Relaxed structures: LaIr6Sn4

One point defect at a time was put into LaIr6Sn4: Sn vacancy (9-fold site); Sn vacancy (6-fold site); Ar interstitial. The perfect cell has 33 atoms. Its lattice was held, and the atoms relaxed.

LaIr6Sn4 (P-6m2), relaxed in r2SCAN:
{"group": "P-6m2", "cell": {"a": 7.563, "c": 4.143}, "sites": [["Ir", "3j", 0.5351, 0.0702, 0], ["Ir", "3k", 0.2033, 0.4067, 0.5], ["La", "1a", 0, 0, 0], ["Sn", "1c", "1/3", "2/3", 0], ["Sn", "3k", 0.3906, 0.1953, 0.5]]}

LaIr6Sn4 (P-6m2), relaxed in PBEsol:
{"group": "P-6m2", "cell": {"a": 7.52, "c": 4.128}, "sites": [["Ir", "3j", 0.5354, 0.0708, 0], ["Ir", "3k", 0.2038, 0.4076, 0.5], ["La", "1a", 0, 0, 0], ["Sn", "1c", "1/3", "2/3", 0], ["Sn", "3k", 0.3898, 0.1949, 0.5]]}

A neutral Sn vacancy (9-fold site) in LaIr6Sn4 (P-6m2), 33-atom cell, relaxed in r2SCAN:
{"group": "R32", "cell": {"a": 13.1, "c": 12.429}, "sites": [["Ir", "9d", 0, 0.8743, 0], ["Ir", "9e", 0, 0.2016, 0.5], ["Ir", "18f", 0.0009, 0.8805, 0.3809], ["Ir", "18f", 0.0034, 0.2024, 0.1591], ["La", "9e", 0, 0.6636, 0.5], ["Sn", "6c", 0, 0, 0.1897], ["Sn", "9d", 0, 0.474, 0], ["Sn", "18f", 0.0044, 0.4748, 0.3368]]}

A neutral Sn vacancy (9-fold site) in LaIr6Sn4 (P-6m2), 33-atom cell, relaxed in PBEsol:
{"group": "R32", "cell": {"a": 13.026, "c": 12.384}, "sites": [["Ir", "9d", 0, 0.8753, 0], ["Ir", "9e", 0, 0.2035, 0.5], ["Ir", "18f", 0.0012, 0.8807, 0.3833], ["Ir", "18f", 0.0034, 0.2025, 0.158], ["La", "9e", 0, 0.6642, 0.5], ["Sn", "6c", 0, 0, 0.192], ["Sn", "9d", 0, 0.4747, 0], ["Sn", "18f", 0.0055, 0.4764, 0.3376]]}

A neutral Sn vacancy (6-fold site) in LaIr6Sn4 (P-6m2), 33-atom cell, relaxed in r2SCAN:
32
Lattice="-3.7817 6.5501 4.1431 -3.7817 -6.5501 4.1431 7.5634 0 4.1431" pbc="T T T"
Ir -1.39 -3.484 4.136
La 0.095 -0.055 4.143
Ir 3.859 0.467 4.114
Ir -2.252 3.117 4.116
Sn -3.772 -2.273 4.183
Ir 2.322 2.946 4.15
Sn -2.233 1.312 6.11
Sn -1.452 -5.293 6.15
Ir 3.651 -3.937 6.205
Ir 2.341 -1.389 6.231
Ir -5.252 -1.334 6.215
Ir -2.226 -1.336 6.174
Sn -5.389 1.279 6.247
Ir 0.016 2.671 6.178
Sn -3.746 4.037 6.157
Sn 3.761 4.028 6.182
Ir -1.408 5.218 6.198
Ir 1.453 5.357 6.224
Ir -3.738 -3.955 6.255
Sn 0.076 -2.646 6.279
Ir 5.258 -1.35 6.251
Sn 2.194 1.226 6.273
Sn 5.311 1.278 6.319
La 3.37 -6.337 8.115
Sn -3.699 -2.147 8.246
Ir 1.521 -3.667 8.27
Ir 3.738 0.392 8.314
Ir -3.627 0.516 8.302
Ir -2.257 2.975 8.316
Ir 2.286 3.047 8.286
Sn 0.009 4.361 8.286
La -0.39 0.25 8.457

A neutral Sn vacancy (6-fold site) in LaIr6Sn4 (P-6m2), 33-atom cell, relaxed in PBEsol:
32
Lattice="-3.7602 6.5128 4.1281 -3.7602 -6.5128 4.1281 7.5204 0 4.1281" pbc="T T T"
Ir -1.379 -3.449 4.123
La 0.095 -0.055 4.128
Ir 3.838 0.463 4.084
Ir 2.297 2.918 4.133
Ir -2.239 3.104 4.091
Sn -3.77 -2.273 4.16
Sn -1.461 -5.258 6.121
Ir -2.232 -1.324 6.141
Sn -2.209 1.311 6.085
Ir 0.025 2.672 6.149
Sn -3.719 4.018 6.14
Sn 3.732 4.009 6.146
Ir -3.73 -3.918 6.243
Ir 3.595 -3.936 6.181
Ir 2.331 -1.387 6.191
Ir 5.219 -1.358 6.235
Ir -5.218 -1.329 6.192
Sn 2.182 1.212 6.245
Sn -5.366 1.276 6.238
Ir -1.393 5.188 6.194
Ir 1.446 5.367 6.204
Sn 0.063 -2.618 6.263
Sn 5.28 1.257 6.299
La 3.367 -6.325 8.101
Ir 1.501 -3.68 8.225
Sn -3.676 -2.112 8.225
Ir 3.713 0.387 8.293
Ir -3.583 0.54 8.287
Ir -2.242 2.958 8.3
Ir 2.296 3.016 8.256
Sn 0.034 4.322 8.256
La -0.359 0.247 8.411

A neutral Ar interstitial in LaIr6Sn4 (P-6m2), 33-atom cell, relaxed in r2SCAN:
34
Lattice="-3.7817 6.5501 4.1431 -3.7817 -6.5501 4.1431 7.5634 0 4.1431" pbc="T T T"
Ir -1.756 -3.548 3.898
La 0.47 0.125 4.032
Ir 3.768 0.308 3.986
Sn -0.151 4.239 4.007
La 7.449 0.019 4.117
Ir 2.272 2.885 4.08
Ir -2.406 2.948 4.258
Ir 1.157 -3.311 4.361
Ar -1.751 -1.1 5.231
Sn -1.537 -5.106 6.032
Ir 2.323 -1.233 6.015
Ir 0.064 2.575 6.031
Sn 1.541 -5.359 6.113
Ir -3.876 -3.983 6.111
Ir 5.105 -1.455 6.103
Sn 2.396 1.362 6.133
Ir -1.519 5.302 6.09
Ir 3.702 -3.937 6.155
Ir -5.328 -1.344 6.179
Sn -5.327 1.274 6.222
Sn 3.764 4.002 6.201
Sn -3.854 4.08 6.231
Ir 1.455 5.142 6.245
Sn 5.387 1.053 6.475
Sn -2.23 1.482 6.485
Sn 0.253 -2.539 6.694
Ir -1.712 -0.989 7.858
Sn -0.173 4.17 8.126
Sn 3.445 -2.252 8.186
La 0.359 0.354 8.243
Ir 3.537 0.439 8.239
Ir -3.932 0.44 8.253
Ir 2.245 3.076 8.26
Ir 1.458 -3.906 8.576

A neutral Ar interstitial in LaIr6Sn4 (P-6m2), 33-atom cell, relaxed in PBEsol:
34
Lattice="-3.7602 6.5128 4.1281 -3.7602 -6.5128 4.1281 7.5204 0 4.1281" pbc="T T T"
Sn -2.136 1.034 2.357
Ir -1.768 -3.469 3.916
La 0.481 0.119 4.031
Ir 3.756 0.26 3.974
Sn -0.123 4.213 3.986
La 7.388 -0.014 4.098
Ir 2.265 2.85 4.073
Ir -2.407 2.986 4.207
Ir 1.105 -3.321 4.347
Ar -1.715 -1.139 5.228
Sn -1.528 -5.082 6.008
Ir 5.064 -1.454 6.049
Ir 2.315 -1.23 5.967
Ir 0.068 2.522 5.975
Sn 1.529 -5.388 6.054
Ir -3.849 -3.949 6.073
Sn 2.421 1.349 6.125
Sn 3.782 3.99 6.113
Ir -1.49 5.273 6.051
Ir 3.617 -3.889 6.181
Ir -5.284 -1.267 6.196
Sn -5.365 1.336 6.217
Sn -3.824 4.077 6.216
Ir 1.441 5.054 6.265
Sn -2.244 1.447 6.405
Sn 0.267 -2.528 6.698
Ir -1.684 -0.97 7.876
Sn -0.215 4.071 8.081
Sn 3.39 -2.171 8.18
La 0.366 0.394 8.183
Ir -3.925 0.453 8.195
Ir 2.25 3.091 8.219
Ir 3.543 0.5 8.287
Ir 1.491 -3.963 8.507
